Relaxed structures from a DFT study of these cases:
- perovskite SrZrO3 with 4 Ba for Sr in 8 formula units; one quasi-random cell, stress-free
- perovskite BaZrO3; stress-free

They can include metastable forms, forms that only their symmetry keeps from distorting, and reference structures, such as a clean host or a free molecule. Many lattices were held, and may come from another functional. Learned potentials proposed many of the starting structures, and made any amorphous part.

A crystal, started in the perovskite structure (BaSrZr2O6), loosely relaxed in PBEsol with the lattice free:
{"group": "P4_2mc", "cell": {"a": 8.238, "c": 8.343}, "sites": [["Ba", "2b", 0.5, 0.5, 0.4904], ["Ba", "2c", 0, 0.5, 0.9927], ["O", "4d", 0, 0.1967, 0.255], ["O", "4d", 0, 0.2957, 0.7285], ["O", "4e", 0.2066, 0.5, 0.261], ["O", "4e", 0.287, 0.5, 0.7386], ["O", "8f", 0.2355, 0.255, 0.996], ["Sr", "2a", 0, 0, 0.004], ["Sr", "2c", 0, 0.5, 0.4991], ["Zr", "8f", 0.2475, 0.2476, 0.2461]]}

A crystal, started in the perovskite structure (BaSrZr2O6), relaxed in PBEsol with the lattice free:
{"group": "Pmm2", "cell": {"a": 8.25, "b": 8.261, "c": 8.307}, "sites": [["Ba", "1a", 0, 0, 0.4889], ["Ba", "1b", 0, 0.5, 0.5035], ["Ba", "1d", 0.5, 0.5, 0.0078], ["Ba", "1d", 0.5, 0.5, 0.5071], ["O", "2e", 0.2051, 0, 0.7419], ["O", "2e", 0.2939, 0, 0.2668], ["O", "2f", 0.212, 0.5, 0.2261], ["O", "2f", 0.2813, 0.5, 0.7615], ["O", "2g", 0, 0.2085, 0.2206], ["O", "2g", 0, 0.285, 0.7799], ["O", "2h", 0.5, 0.2076, 0.7248], ["O", "2h", 0.5, 0.2869, 0.2663], ["O", "4i", 0.2302, 0.2599, 0.4983], ["O", "4i", 0.2773, 0.2276, 0.9984], ["Sr", "1a", 0, 0, 0.9844], ["Sr", "1b", 0, 0.5, 0.9996], ["Sr", "1c", 0.5, 0, 0.0003], ["Sr", "1c", 0.5, 0, 0.4939], ["Zr", "4i", 0.2502, 0.2478, 0.2463], ["Zr", "4i", 0.2503, 0.2471, 0.7504]]}

A crystal, started in the perovskite structure (BaSrZr2O6), relaxed in r2SCAN+rVV10 with the lattice free:
{"group": "Pmm2", "cell": {"a": 8.281, "b": 8.287, "c": 8.33}, "sites": [["Ba", "1a", 0, 0, 0.4898], ["Ba", "1b", 0, 0.5, 0.5026], ["Ba", "1d", 0.5, 0.5, 0.0067], ["Ba", "1d", 0.5, 0.5, 0.506], ["O", "2e", 0.2085, 0, 0.7418], ["O", "2e", 0.292, 0, 0.2663], ["O", "2f", 0.2141, 0.5, 0.2266], ["O", "2f", 0.2782, 0.5, 0.7619], ["O", "2g", 0, 0.2108, 0.2219], ["O", "2g", 0, 0.2821, 0.7785], ["O", "2h", 0.5, 0.2098, 0.7272], ["O", "2h", 0.5, 0.2841, 0.2648], ["O", "4i", 0.2323, 0.2595, 0.4983], ["O", "4i", 0.275, 0.2275, 0.9984], ["Sr", "1a", 0, 0, 0.9851], ["Sr", "1b", 0, 0.5, 0.9989], ["Sr", "1c", 0.5, 0, 0.4945], ["Sr", "1c", 0.5, 0, 0.9999], ["Zr", "4i", 0.2503, 0.2471, 0.7505], ["Zr", "4i", 0.2503, 0.2476, 0.2461]]}

A crystal, started in the perovskite structure (BaSrZr2O6), relaxed in LDA with the lattice free:
{"group": "Pmm2", "cell": {"a": 8.18, "b": 8.192, "c": 8.247}, "sites": [["Ba", "1a", 0, 0, 0.4882], ["Ba", "1b", 0, 0.5, 0.5042], ["Ba", "1d", 0.5, 0.5, 0.0082], ["Ba", "1d", 0.5, 0.5, 0.5078], ["O", "2e", 0.2019, 0, 0.7421], ["O", "2e", 0.2963, 0, 0.267], ["O", "2f", 0.2101, 0.5, 0.2255], ["O", "2f", 0.2828, 0.5, 0.7617], ["O", "2g", 0, 0.2064, 0.2191], ["O", "2g", 0, 0.2869, 0.7811], ["O", "2h", 0.5, 0.2052, 0.724], ["O", "2h", 0.5, 0.289, 0.267], ["O", "4i", 0.2296, 0.2598, 0.4983], ["O", "4i", 0.2788, 0.2268, 0.9984], ["Sr", "1a", 0, 0, 0.9838], ["Sr", "1b", 0, 0.5, 0.9998], ["Sr", "1c", 0.5, 0, 0.0007], ["Sr", "1c", 0.5, 0, 0.4936], ["Zr", "4i", 0.2502, 0.2478, 0.2461], ["Zr", "4i", 0.2504, 0.2469, 0.7506]]}
